Relaxed structures from a DFT study of interstitial O at the Σ11 (113)[1-10] symmetric tilt grain boundary in fluorite CoSi2

They can include metastable forms and reference structures, such as a clean host or a free molecule. Learned potentials proposed many of the starting structures, and made any amorphous part.

A periodic cell (Co60OSi120), relaxed in r2SCAN with the first 26 atoms held:
181
Lattice="9.3966 6.233 0 -5.638 6.233 0 0 0 24.167" pbc="T T T"
Si -1.751 3.025 0.036
Si 1.753 2.995 0.038
Si 3.632 9.229 0.038
Si 0.128 9.258 0.036
Si -3.774 4.719 1.103
Si 3.744 4.719 1.103
Si 0.012 4.784 1.135
Si 1.891 11.017 1.135
Si -1.89 6.442 1.382
Si 5.627 6.442 1.382
Si 0.009 0.153 1.489
Si 1.889 6.386 1.489
Si 1.903 6.186 22.574
Si 3.783 12.419 22.574
Si -1.891 6.326 22.694
Si 5.626 6.326 22.694
Co -0.003 2.228 22.853
Co 1.876 8.461 22.853
Si -3.765 4.527 23.04
Si 3.752 4.527 23.04
Si -0.001 4.692 23.037
Si 1.878 10.925 23.037
Co -3.831 6.83 24.094
Co 3.687 6.83 24.094
Co 0.06 6.886 24.142
Co 7.578 6.886 24.142
Co -1.873 4.11 2.03
Co 5.644 4.109 2.027
Co 1.869 4.046 2.052
Co 3.749 10.279 2.053
Si 1.882 1.768 2.287
Si -0.001 8.033 2.283
Si 3.762 8.001 2.286
Si 7.517 8.034 2.284
Si -0.012 3.493 3.29
Si 3.769 3.489 3.268
Si 1.866 9.722 3.282
Si 5.648 9.726 3.274
Co 5.643 7.445 3.447
Co -0.002 1.215 3.48
Co -1.875 7.442 3.452
Co 1.876 7.446 3.479
Si -1.878 5.202 4.049
Si 1.876 5.192 4.045
Si 5.64 5.204 4.045
Si 3.758 11.428 4.045
Si -3.754 6.884 4.718
Si -0.005 6.893 4.739
Si 3.764 6.881 4.715
Si 7.512 6.897 4.745
Co 3.763 4.629 5.239
Co 1.874 10.872 5.247
Co -3.754 4.635 5.253
Co -0.007 4.638 5.262
Si -0.007 2.329 5.55
Si -1.873 8.56 5.538
Si 1.876 8.565 5.548
Si 5.644 8.557 5.537
Si -1.882 4.067 6.442
Si 1.885 4.054 6.415
Si 5.636 4.061 6.431
Si 3.752 10.291 6.414
Co 1.878 1.748 6.723
Co 3.765 7.985 6.715
Co 0 7.997 6.759
Co 7.51 8.008 6.764
Si -3.772 5.739 7.242
Si 0.013 5.74 7.245
Si 3.763 5.743 7.225
Si 7.51 5.749 7.23
Si -0.003 1.199 7.948
Si -1.883 7.439 7.929
Si 1.89 7.426 7.936
Si 5.63 7.429 7.957
Co -1.885 5.193 8.543
Co 1.908 5.175 8.482
Co 5.633 5.187 8.494
Co 3.73 11.415 8.479
Si -1.891 2.895 8.745
Si 1.892 2.859 8.669
Si -0.001 9.133 8.733
Si 3.761 9.095 8.66
Si -3.75 4.59 9.604
Si -0.008 4.607 9.599
Si 3.849 4.611 9.687
Si 1.799 10.856 9.665
Co 0.019 2.355 9.991
Co -1.894 8.501 10.033
Co 5.608 8.534 10.01
Co 1.914 8.567 9.981
Si -1.813 6.283 10.429
Si -0.055 0.062 10.473
Si 1.878 6.288 10.464
Si 5.657 6.162 10.596
Co 1.922 3.996 10.746
Co 3.732 10.241 10.745
Si 1.845 1.55 10.947
Si 3.759 7.778 10.942
Si 0.045 7.963 10.962
Si 7.517 7.971 10.967
O -1.906 5.555 12.006
Co 0.274 5.639 12.034
Co 7.557 5.633 12.011
Si 0.243 3.22 12.142
Si 3.649 3.252 12.12
Co -4.04 5.579 12.08
Co 3.722 5.603 12.053
Si 5.383 9.421 12.14
Si 1.993 9.488 12.121
Si 1.83 1.454 13.227
Si 3.751 7.692 13.22
Si 0.05 7.762 13.193
Si 7.52 7.767 13.189
Si 5.651 6.037 13.477
Si -1.851 6.146 13.648
Si 1.91 6.097 13.606
Si 3.697 12.335 13.61
Co -1.888 8.366 14.094
Co 1.9 8.436 14.148
Co 5.624 8.37 14.13
Co -0.002 2.204 14.159
Si -3.803 4.446 14.4
Si 3.77 4.449 14.379
Si 0.04 4.475 14.408
Si 1.869 10.709 14.388
Si -1.898 2.749 15.367
Si 1.895 2.758 15.381
Si -0.007 8.989 15.364
Si 3.768 8.991 15.391
Co -1.886 5.031 15.525
Co 5.631 5.032 15.548
Co 1.906 5.032 15.591
Co 3.741 11.268 15.598
Si -0.005 1.054 16.149
Si 1.888 7.288 16.146
Si 5.634 7.276 16.147
Si -1.881 7.288 16.157
Si -3.757 5.585 16.836
Si -0.001 5.595 16.812
Si 7.5 5.6 16.827
Si 3.774 5.589 16.852
Co 1.881 1.609 17.35
Co -0.001 7.846 17.337
Co 7.51 7.851 17.346
Co 3.765 7.845 17.359
Si -1.885 3.92 17.638
Si 5.633 3.92 17.642
Si 1.889 3.913 17.654
Si 3.758 10.147 17.656
Si -0.002 2.187 18.521
Si -1.875 8.417 18.534
Si 1.878 8.422 18.521
Si 5.64 8.416 18.539
Co -0.002 4.5 18.811
Co 1.875 10.731 18.824
Co -3.755 4.483 18.854
Co 3.763 4.479 18.863
Si -3.767 6.739 19.342
Si 0.008 6.742 19.336
Si 3.751 6.737 19.346
Si 7.524 6.743 19.34
Si -1.872 5.054 20.044
Si 1.873 5.051 20.04
Si 3.754 11.286 20.041
Si 5.644 5.054 20.05
Co 0.001 1.069 20.595
Co -1.876 7.289 20.592
Co 1.878 7.3 20.595
Co 5.64 7.291 20.598
Si 3.765 3.344 20.833
Si -0.007 3.386 20.762
Si 1.871 9.617 20.767
Si 5.644 9.581 20.829
Si 1.952 1.624 21.768
Si -0.08 7.878 21.786
Si 3.83 7.857 21.769
Si 7.439 7.879 21.787
Co 1.85 3.909 22.083
Co -1.854 3.96 22.097
Co 5.662 3.959 22.1
Co 3.73 10.142 22.083

A periodic cell (Co60OSi120), relaxed in r2SCAN with the first 26 atoms held:
181
Lattice="9.3966 6.233 0 -5.638 6.233 0 0 0 24.167" pbc="T T T"
Si -1.751 3.025 0.036
Si 1.753 2.995 0.038
Si 3.632 9.229 0.038
Si 0.128 9.258 0.036
Si -3.774 4.719 1.103
Si 3.744 4.719 1.103
Si 0.012 4.784 1.135
Si 1.891 11.017 1.135
Si -1.89 6.442 1.382
Si 5.627 6.442 1.382
Si 0.009 0.153 1.489
Si 1.889 6.386 1.489
Si 1.903 6.186 22.574
Si 3.783 12.419 22.574
Si -1.891 6.326 22.694
Si 5.626 6.326 22.694
Co -0.003 2.228 22.853
Co 1.876 8.461 22.853
Si -3.765 4.527 23.04
Si 3.752 4.527 23.04
Si -0.001 4.692 23.037
Si 1.878 10.925 23.037
Co -3.831 6.83 24.094
Co 3.687 6.83 24.094
Co 0.06 6.886 24.142
Co 7.578 6.886 24.142
Co -1.873 4.109 2.032
Co 5.645 4.109 2.032
Co 1.87 4.045 2.056
Co 3.749 10.278 2.055
Si 1.883 1.766 2.29
Si 0 8.032 2.288
Si 3.762 7.999 2.29
Si 7.517 8.032 2.288
Si -0.012 3.491 3.292
Si 3.769 3.489 3.278
Si 1.867 9.725 3.294
Si 5.647 9.721 3.277
Co -0.002 1.212 3.483
Co -1.873 7.44 3.452
Co 1.878 7.446 3.484
Co 5.643 7.44 3.452
Si -1.877 5.197 4.057
Si 1.881 5.19 4.051
Si 5.642 5.197 4.058
Si 3.757 11.423 4.05
Si -3.751 6.876 4.721
Si -0.005 6.889 4.746
Si 3.765 6.877 4.724
Si 7.511 6.889 4.745
Co -3.758 4.625 5.255
Co 0 4.634 5.265
Co 3.763 4.625 5.256
Co 1.878 10.867 5.268
Si -1.87 8.549 5.549
Si 5.643 8.551 5.548
Si -0.002 2.325 5.555
Si 1.876 8.559 5.558
Si 1.881 4.043 6.429
Si -1.88 4.057 6.443
Si 3.759 10.284 6.435
Si 5.638 4.056 6.455
Co 1.882 1.732 6.725
Co 3.76 7.973 6.729
Co 0.002 7.989 6.769
Co 7.517 7.99 6.764
Si -3.764 5.724 7.256
Si 0.012 5.729 7.264
Si 3.757 5.731 7.251
Si 7.521 5.735 7.262
Si 0.006 1.185 7.95
Si -1.88 7.411 7.956
Si 1.885 7.414 7.957
Si 5.632 7.426 7.964
Co -1.88 5.174 8.507
Co 1.892 5.152 8.509
Co 5.636 5.191 8.519
Co 3.755 11.404 8.521
Si 1.912 2.841 8.68
Si -1.875 2.893 8.736
Si 3.749 9.092 8.68
Si -0.008 9.122 8.76
Si -3.701 4.598 9.693
Si -0.052 4.606 9.687
Si 3.832 4.579 9.67
Si 1.813 10.867 9.683
Co 0.05 2.337 9.977
Co -1.884 8.477 10.018
Co 5.615 8.55 10.002
Co 1.887 8.562 9.992
Si -0.006 0.066 10.497
Si 1.891 6.261 10.484
Si -1.89 6.103 10.619
Si 5.642 6.219 10.599
Co 1.923 3.969 10.785
Co 3.733 10.223 10.79
Si 0.009 7.736 10.912
Si 3.746 7.833 10.941
Si 7.537 7.983 10.946
Si 1.894 1.555 10.96
Co 0.067 5.539 12.017
Co 7.66 5.801 11.99
Si 0.097 3.21 12.125
Si 4.043 3.292 12.096
O 5.616 3.944 12.061
Co -3.818 5.588 12.063
Co 3.593 5.755 12.056
Si 5.535 9.467 12.121
Si 1.567 9.563 12.097
Si 1.868 1.49 13.218
Si 0.014 7.634 13.18
Si 3.74 7.781 13.221
Si 7.537 7.808 13.198
Si -1.882 6.021 13.469
Si 5.633 6.096 13.463
Si 1.871 6.099 13.591
Si 3.759 12.345 13.571
Co -1.867 8.363 14.093
Co 1.86 8.444 14.127
Co 5.636 8.409 14.132
Co 0.014 2.193 14.169
Si -3.764 4.471 14.377
Si -0.004 4.471 14.376
Si 3.735 4.452 14.363
Si 1.892 10.733 14.358
Si -0.02 9 15.343
Si -1.884 2.764 15.376
Si 1.914 2.757 15.37
Si 3.746 9.001 15.374
Co -1.885 5.042 15.545
Co 5.628 5.051 15.52
Co 1.883 5.03 15.577
Co 3.756 11.275 15.57
Si -1.88 7.289 16.13
Si 1.877 7.294 16.12
Si 5.633 7.292 16.133
Si -0.001 1.056 16.15
Si -3.754 5.591 16.831
Si -0.005 5.604 16.808
Si 3.765 5.592 16.823
Si 7.503 5.603 16.801
Co 1.885 1.613 17.347
Co 3.755 7.847 17.343
Co -0.002 7.858 17.329
Co 7.512 7.852 17.347
Si -1.886 3.929 17.638
Si 1.882 3.919 17.643
Si 5.631 3.933 17.619
Si 3.762 10.156 17.641
Si 0.001 2.193 18.517
Si -1.874 8.421 18.524
Si 1.877 8.426 18.512
Si 5.634 8.42 18.528
Co -0.003 4.504 18.812
Co 3.761 4.488 18.847
Co 1.876 10.737 18.806
Co -3.759 4.485 18.853
Si -3.765 6.742 19.339
Si 0.006 6.748 19.327
Si 3.749 6.743 19.336
Si 7.523 6.745 19.337
Si -1.874 5.056 20.043
Si 1.874 5.056 20.035
Si 5.644 5.055 20.038
Si 3.751 11.288 20.035
Co 0 1.071 20.592
Co -1.875 7.294 20.59
Co 1.877 7.305 20.59
Co 5.638 7.292 20.592
Si -0.008 3.389 20.76
Si 3.765 3.352 20.823
Si 1.871 9.622 20.757
Si 5.643 9.582 20.826
Si 1.952 1.624 21.766
Si -0.08 7.88 21.784
Si 3.829 7.858 21.765
Si 7.437 7.879 21.783
Co 1.85 3.909 22.08
Co -1.854 3.96 22.096
Co 5.663 3.961 22.096
Co 3.728 10.143 22.08

A periodic cell (Co60OSi120), relaxed in r2SCAN with the first 26 atoms held:
181
Lattice="9.3966 6.233 0 -5.638 6.233 0 0 0 24.167" pbc="T T T"
Si -1.751 3.025 0.036
Si 1.753 2.995 0.038
Si 3.632 9.229 0.038
Si 0.128 9.258 0.036
Si -3.774 4.719 1.103
Si 3.744 4.719 1.103
Si 0.012 4.784 1.135
Si 1.891 11.017 1.135
Si -1.89 6.442 1.382
Si 5.627 6.442 1.382
Si 0.009 0.153 1.489
Si 1.889 6.386 1.489
Si 1.903 6.186 22.574
Si 3.783 12.419 22.574
Si -1.891 6.326 22.694
Si 5.626 6.326 22.694
Co -0.003 2.228 22.853
Co 1.876 8.461 22.853
Si -3.765 4.527 23.04
Si 3.752 4.527 23.04
Si -0.001 4.692 23.037
Si 1.878 10.925 23.037
Co -3.831 6.83 24.094
Co 3.687 6.83 24.094
Co 0.06 6.886 24.142
Co 7.578 6.886 24.142
Co -1.873 4.109 2.027
Co 5.644 4.11 2.03
Co 1.87 4.046 2.053
Co 3.748 10.279 2.052
Si 1.882 1.767 2.286
Si -0.001 8.034 2.284
Si 3.761 8.001 2.287
Si 7.516 8.033 2.283
Si -0.014 3.489 3.283
Si 3.768 3.493 3.275
Si 1.868 9.726 3.29
Si 5.648 9.722 3.267
Co -1.875 7.445 3.448
Co -0.004 1.213 3.479
Co 1.877 7.448 3.48
Co 5.642 7.442 3.452
Si -1.877 5.204 4.045
Si 1.878 5.195 4.045
Si 5.639 5.202 4.049
Si 3.755 11.425 4.045
Si -3.753 6.882 4.715
Si -0.006 6.897 4.745
Si 3.763 6.884 4.718
Si 7.512 6.893 4.739
Co -3.755 4.629 5.239
Co -0.006 4.639 5.247
Co 3.763 4.635 5.253
Co 1.872 10.871 5.262
Si -0.003 2.332 5.548
Si -1.873 8.558 5.537
Si 1.872 8.562 5.55
Si 5.643 8.56 5.538
Si -1.881 4.062 6.431
Si 1.872 4.058 6.415
Si 5.635 4.067 6.442
Si 3.764 10.286 6.414
Co 1.885 1.752 6.715
Co 3.757 7.98 6.723
Co -0.007 8.008 6.764
Co 7.517 7.997 6.759
Si -3.754 5.743 7.225
Si -0.008 5.749 7.23
Si 3.745 5.739 7.243
Si 7.53 5.74 7.244
Si 0.01 1.193 7.936
Si 1.876 7.432 7.948
Si 5.634 7.439 7.929
Si -1.888 7.429 7.957
Co -1.885 5.187 8.494
Co 1.85 5.182 8.48
Co 5.633 5.194 8.544
Co 3.787 11.407 8.481
Si -1.882 2.9 8.733
Si 1.881 2.862 8.66
Si -0.013 9.129 8.745
Si 3.77 9.092 8.669
Si 3.767 4.591 9.607
Si 1.872 10.838 9.596
Si -3.669 4.611 9.687
Si -0.082 4.622 9.665
Co 0.034 2.333 9.981
Co -1.909 8.535 10.011
Co 5.622 8.501 10.033
Co 1.897 8.587 9.991
Si 5.701 6.283 10.43
Si -0.003 0.056 10.464
Si 1.824 6.295 10.473
Si -1.861 6.162 10.596
Co 1.85 4.006 10.746
Co 3.8 10.231 10.747
Si 1.878 1.545 10.941
Si 3.723 7.783 10.947
Si -0.001 7.97 10.967
Si 7.562 7.962 10.962
Co 0.04 5.632 12.012
O 5.609 5.556 12.007
Co 7.795 5.64 12.042
Si 3.504 3.188 12.139
Si 0.112 3.254 12.121
Co -3.795 5.604 12.053
Co 3.48 5.578 12.073
Si 2.124 9.452 12.143
Si 5.527 9.486 12.12
Si 1.871 1.461 13.22
Si 3.709 7.685 13.227
Si 0.003 7.765 13.189
Si 7.568 7.763 13.194
Si -1.866 6.037 13.477
Si 1.819 6.1 13.608
Si 5.674 6.146 13.648
Si 3.791 12.331 13.608
Co 0.021 2.203 14.149
Co -1.893 8.371 14.129
Co 5.629 8.367 14.094
Co 1.878 8.436 14.159
Si -3.748 4.449 14.38
Si 3.714 4.446 14.4
Si -0.01 4.476 14.388
Si 1.92 10.707 14.407
Si -1.887 2.756 15.365
Si 1.889 2.758 15.391
Si -0.019 8.982 15.367
Si 3.774 8.991 15.381
Co -1.886 5.031 15.548
Co 5.63 5.032 15.524
Co 1.861 5.035 15.598
Co 3.785 11.264 15.593
Si 0.008 1.054 16.146
Si -1.883 7.276 16.146
Si 1.874 7.287 16.149
Si 5.636 7.289 16.157
Si -0.018 5.6 16.827
Si 3.76 5.585 16.836
Si 7.516 5.595 16.811
Si -3.743 5.589 16.852
Co 7.516 7.846 17.337
Co -0.007 7.851 17.346
Co 1.886 1.611 17.359
Co 3.76 7.842 17.35
Si -1.885 3.92 17.642
Si 5.632 3.921 17.638
Si 1.878 3.914 17.656
Si 3.768 10.145 17.654
Si -0.002 2.189 18.521
Si -1.877 8.416 18.539
Si 1.877 8.42 18.521
Si 5.642 8.417 18.535
Co -0.004 4.498 18.824
Co 1.877 10.733 18.811
Co -3.754 4.479 18.863
Co 3.762 4.483 18.854
Si -3.766 6.737 19.346
Si 0.007 6.743 19.34
Si 3.75 6.739 19.342
Si 7.525 6.742 19.336
Si 1.875 5.053 20.041
Si 5.645 5.054 20.044
Si 3.752 11.284 20.04
Si -1.873 5.054 20.05
Co -0.002 1.067 20.595
Co -1.877 7.29 20.598
Co 1.88 7.302 20.595
Co 5.641 7.289 20.592
Si 3.764 3.347 20.829
Si -0.008 3.383 20.767
Si 1.872 9.619 20.762
Si 5.644 9.577 20.833
Si 1.95 1.624 21.769
Si -0.079 7.879 21.786
Si 3.831 7.857 21.768
Si 7.438 7.878 21.786
Co 1.851 3.909 22.082
Co -1.855 3.959 22.1
Co 5.663 3.96 22.097
Co 3.729 10.142 22.083

A periodic cell (Co60OSi120), relaxed in r2SCAN with the first 26 atoms held:
181
Lattice="9.3966 6.233 0 -5.638 6.233 0 0 0 24.167" pbc="T T T"
Si -1.751 3.025 0.036
Si 1.753 2.995 0.038
Si 3.632 9.229 0.038
Si 0.128 9.258 0.036
Si -3.774 4.719 1.103
Si 3.744 4.719 1.103
Si 0.012 4.784 1.135
Si 1.891 11.017 1.135
Si -1.89 6.442 1.382
Si 5.627 6.442 1.382
Si 0.009 0.153 1.489
Si 1.889 6.386 1.489
Si 1.903 6.186 22.574
Si 3.783 12.419 22.574
Si -1.891 6.326 22.694
Si 5.626 6.326 22.694
Co -0.003 2.228 22.853
Co 1.876 8.461 22.853
Si -3.765 4.527 23.04
Si 3.752 4.527 23.04
Si -0.001 4.692 23.037
Si 1.878 10.925 23.037
Co -3.831 6.83 24.094
Co 3.687 6.83 24.094
Co 0.06 6.886 24.142
Co 7.578 6.886 24.142
Co -1.873 4.112 2.029
Co 5.644 4.112 2.028
Co 1.868 4.048 2.052
Co 3.748 10.281 2.052
Si 1.881 1.77 2.284
Si -0.003 8.036 2.281
Si 3.758 8.003 2.284
Si 7.514 8.036 2.282
Si -0.014 3.5 3.287
Si 3.766 3.495 3.268
Si 1.865 9.731 3.284
Si 5.647 9.73 3.269
Co -1.876 7.451 3.448
Co 5.638 7.452 3.446
Co -0.005 1.224 3.477
Co 1.872 7.456 3.478
Si -1.877 5.213 4.043
Si 1.87 5.206 4.038
Si 5.634 5.213 4.044
Si 3.755 11.439 4.037
Si -3.755 6.897 4.718
Si -0.01 6.908 4.743
Si 3.76 6.896 4.719
Si 7.507 6.91 4.737
Co -3.756 4.646 5.234
Co 3.75 4.644 5.232
Co 1.874 10.886 5.245
Co -0.007 4.654 5.255
Si -0.009 2.347 5.544
Si -1.877 8.572 5.538
Si 1.864 8.58 5.546
Si 5.633 8.574 5.535
Si -1.887 4.091 6.431
Si 1.875 4.081 6.42
Si 5.626 4.077 6.414
Si 3.758 10.308 6.404
Co 1.878 1.774 6.717
Co 3.744 8.005 6.718
Co -0.008 8.02 6.763
Co 7.507 8.025 6.753
Si -3.757 5.766 7.222
Si 0.003 5.766 7.242
Si 3.726 5.765 7.216
Si 7.515 5.77 7.223
Si -0.003 1.231 7.936
Si 5.618 7.466 7.943
Si -1.891 7.46 7.955
Si 1.874 7.458 7.957
Co 5.602 5.215 8.445
Co -1.885 5.227 8.493
Co 1.875 5.205 8.496
Co 3.774 11.44 8.458
Si -1.894 2.942 8.717
Si 1.897 2.893 8.662
Si 3.733 9.139 8.662
Si -0.024 9.166 8.743
Si 1.829 10.901 9.558
Si 3.836 4.628 9.692
Si -3.709 4.665 9.685
Si -0.08 4.673 9.675
Co 0.035 2.402 9.963
Co -1.909 8.542 10.025
Co 1.881 8.619 10.005
Co 5.58 8.623 9.974
Si -0.016 0.125 10.4
Si 5.627 6.323 10.425
Si 1.851 6.331 10.465
Si -1.885 6.173 10.606
Co 1.869 4.043 10.758
Co 3.709 10.275 10.784
Si 7.514 8.062 10.933
Si 1.862 1.589 10.954
Si -0.004 7.944 10.961
Si 3.742 7.851 10.955
Co 7.606 5.858 11.656
Co 0.053 5.632 12.002
Co 3.631 5.624 12.006
Si 0.092 3.243 12.115
Si 3.571 3.233 12.128
Co -3.841 5.589 12.052
Si 5.499 9.445 12.12
Si 1.842 9.477 12.167
O 6.321 4.492 12.371
Si 1.846 1.423 13.219
Si 3.772 7.646 13.215
Si 0.024 7.71 13.197
Si 7.503 7.67 13.174
Si 5.616 5.799 13.353
Si -1.879 6.018 13.454
Si 3.701 12.264 13.529
Si 1.865 6.061 13.565
Co -0.009 2.163 14.131
Co 5.634 8.335 14.122
Co -1.891 8.354 14.105
Co 1.909 8.377 14.166
Si -3.748 4.409 14.368
Si -0.006 4.443 14.369
Si 3.747 4.411 14.404
Si 1.934 10.525 14.716
Si -1.891 2.721 15.349
Si 1.877 2.721 15.37
Si -0.027 8.948 15.364
Si 3.809 8.926 15.398
Co -1.879 5.011 15.529
Co 5.654 5.023 15.537
Co 1.88 4.998 15.566
Co 3.804 11.237 15.595
Si 0.009 1.03 16.134
Si -1.882 7.255 16.132
Si 1.888 7.245 16.157
Si 5.643 7.263 16.159
Si -3.73 5.573 16.844
Si -0.006 5.578 16.805
Si 3.77 5.565 16.835
Si 7.527 5.604 16.864
Co 1.888 1.594 17.348
Co -0.002 7.831 17.338
Co 7.526 7.84 17.345
Co 3.766 7.818 17.372
Si -1.879 3.908 17.632
Si 1.885 3.897 17.644
Si 5.634 3.904 17.648
Si 3.779 10.122 17.668
Si 0.01 2.18 18.518
Si -1.875 8.403 18.531
Si 1.879 8.406 18.524
Si 5.649 8.405 18.537
Co 0.002 4.49 18.812
Co 1.885 10.716 18.825
Co -3.747 4.47 18.861
Co 3.762 4.467 18.856
Si -3.763 6.728 19.343
Si 0.008 6.731 19.339
Si 7.53 6.732 19.346
Si 3.753 6.722 19.356
Si -1.866 5.046 20.043
Si 1.875 5.044 20.036
Si 5.647 5.044 20.045
Si 3.761 11.278 20.043
Co 0.003 1.064 20.594
Co -1.875 7.284 20.595
Co 1.877 7.293 20.599
Co 5.646 7.282 20.597
Si 3.764 3.339 20.831
Si -0.006 3.38 20.762
Si 1.872 9.608 20.769
Si 5.648 9.572 20.834
Si 1.952 1.622 21.767
Si -0.079 7.876 21.785
Si 3.831 7.855 21.765
Si 7.441 7.875 21.788
Co 1.85 3.907 22.082
Co -1.854 3.958 22.099
Co 5.662 3.957 22.1
Co 3.731 10.139 22.085

A periodic cell (Co60OSi120), relaxed in r2SCAN with the first 26 atoms held:
181
Lattice="9.3966 6.233 0 -5.638 6.233 0 0 0 24.167" pbc="T T T"
Si -1.751 3.025 0.036
Si 1.753 2.995 0.038
Si 3.632 9.229 0.038
Si 0.128 9.258 0.036
Si -3.774 4.719 1.103
Si 3.744 4.719 1.103
Si 0.012 4.784 1.135
Si 1.891 11.017 1.135
Si -1.89 6.442 1.382
Si 5.627 6.442 1.382
Si 0.009 0.153 1.489
Si 1.889 6.386 1.489
Si 1.903 6.186 22.574
Si 3.783 12.419 22.574
Si -1.891 6.326 22.694
Si 5.626 6.326 22.694
Co -0.003 2.228 22.853
Co 1.876 8.461 22.853
Si -3.765 4.527 23.04
Si 3.752 4.527 23.04
Si -0.001 4.692 23.037
Si 1.878 10.925 23.037
Co -3.831 6.83 24.094
Co 3.687 6.83 24.094
Co 0.06 6.886 24.142
Co 7.578 6.886 24.142
Co -1.871 4.11 2.03
Co 5.645 4.107 2.025
Co 3.752 10.277 2.047
Co 1.87 4.046 2.05
Si 1.887 1.768 2.285
Si 0.003 8.03 2.277
Si 3.765 8 2.283
Si 7.519 8.033 2.282
Si -0.009 3.494 3.287
Si 3.769 3.483 3.259
Si 1.873 9.713 3.267
Si 5.652 9.726 3.268
Co -1.867 7.443 3.445
Co 5.645 7.448 3.447
Co 0.003 1.218 3.477
Co 1.88 7.444 3.476
Si -1.865 5.202 4.049
Si 1.879 5.194 4.039
Si 5.649 5.204 4.034
Si 3.778 11.432 4.029
Si -3.744 6.888 4.716
Si -0.001 6.886 4.728
Si 3.771 6.881 4.715
Si 7.521 6.897 4.733
Co -3.742 4.638 5.239
Co 3.758 4.625 5.224
Co 1.906 10.862 5.218
Co 0.009 4.637 5.261
Si 0.012 2.336 5.543
Si -1.872 8.552 5.538
Si 1.885 8.556 5.54
Si 5.653 8.564 5.535
Si 5.651 4.006 6.334
Si -1.874 4.077 6.437
Si 1.892 4.065 6.428
Si 3.783 10.291 6.41
Co 1.887 1.756 6.722
Co 0.002 7.972 6.75
Co 3.764 7.989 6.722
Co 7.533 8.021 6.754
Si -3.74 5.747 7.234
Si 3.777 5.746 7.207
Si 7.618 5.767 7.166
Si 0.024 5.731 7.256
Si 1.894 7.428 7.947
Si 5.643 7.425 7.918
Si 0.015 1.207 7.953
Si -1.881 7.424 7.957
Co 5.739 5.17 8.282
Co -1.869 5.188 8.509
Co 1.919 5.187 8.517
Co 3.799 11.419 8.49
Si -1.884 2.906 8.733
Si 1.871 2.858 8.678
Si 0.009 9.127 8.701
Si 3.773 9.095 8.668
Si 3.87 4.488 9.474
Si 1.853 10.825 9.557
Si -3.671 4.605 9.698
Si -0.058 4.638 9.678
Co 0.024 2.351 10
Co -1.925 8.519 10.008
Co 5.602 8.49 10.015
Co 1.885 8.592 9.99
Si 5.916 6.248 10.342
Si -0.039 0.073 10.482
Si 1.824 6.314 10.514
Si -1.869 6.16 10.612
Co 1.857 4.036 10.785
O 4.643 5.239 10.812
Co 3.764 10.259 10.754
Si 1.865 1.545 10.953
Si 3.722 7.881 10.999
Si -0.014 7.983 10.967
Si 7.543 8.033 11
Co 0.039 5.668 12.03
Co 7.587 5.697 12.01
Si 0.129 3.282 12.137
Co -3.833 5.596 12.056
Si 1.964 9.537 12.122
Si 5.507 9.464 12.135
Si 3.454 3.156 12.187
Co 3.544 5.589 12.351
Si 1.847 1.441 13.236
Si -0.014 7.788 13.198
Si 7.504 7.767 13.217
Si 3.724 7.712 13.262
Si -1.882 6.032 13.473
Si 5.619 6.068 13.555
Si 3.724 12.335 13.581
Si 1.802 6.139 13.686
Co -0.004 2.209 14.148
Co 5.614 8.404 14.148
Co -1.914 8.345 14.157
Co 1.858 8.477 14.157
Si 3.721 4.442 14.442
Si -3.776 4.468 14.383
Si -0.022 4.483 14.406
Si 1.855 10.74 14.404
Si -1.9 2.769 15.377
Si 1.866 2.763 15.4
Si -0.042 9.002 15.383
Si 3.747 9.007 15.394
Co -1.903 5.045 15.555
Co 1.84 5.033 15.643
Co 5.622 5.041 15.596
Co 3.747 11.285 15.582
Si -0.012 1.067 16.147
Si 1.865 7.299 16.148
Si -1.898 7.281 16.175
Si 5.62 7.286 16.152
Si -3.769 5.592 16.849
Si -0.04 5.608 16.844
Si 7.503 5.609 16.836
Si 3.743 5.594 16.859
Co 7.504 7.858 17.347
Co 1.866 1.61 17.37
Co -0.016 7.857 17.356
Co 3.746 7.853 17.357
Si -1.899 3.929 17.648
Si 1.868 3.91 17.68
Si 5.621 3.926 17.662
Si 3.753 10.159 17.653
Si -0.015 2.194 18.53
Si -1.891 8.422 18.544
Si 1.867 8.428 18.529
Si 5.628 8.42 18.537
Co -0.02 4.501 18.834
Co 1.874 10.735 18.829
Co -3.768 4.484 18.864
Co 3.749 4.483 18.873
Si 0 6.744 19.346
Si 3.744 6.741 19.345
Si 7.517 6.746 19.341
Si -3.775 6.738 19.355
Si 1.863 5.056 20.048
Si 3.747 11.288 20.048
Si -1.887 5.056 20.056
Si 5.637 5.056 20.05
Co -0.008 1.069 20.598
Co -1.882 7.291 20.6
Co 1.875 7.303 20.598
Co 5.636 7.291 20.597
Si 3.761 3.346 20.838
Si -0.013 3.384 20.772
Si 1.87 9.618 20.77
Si 5.641 9.579 20.833
Si 1.948 1.624 21.772
Si -0.083 7.879 21.79
Si 3.828 7.857 21.77
Si 7.434 7.878 21.791
Co 1.848 3.909 22.085
Co -1.856 3.958 22.102
Co 5.662 3.959 22.101
Co 3.729 10.141 22.086
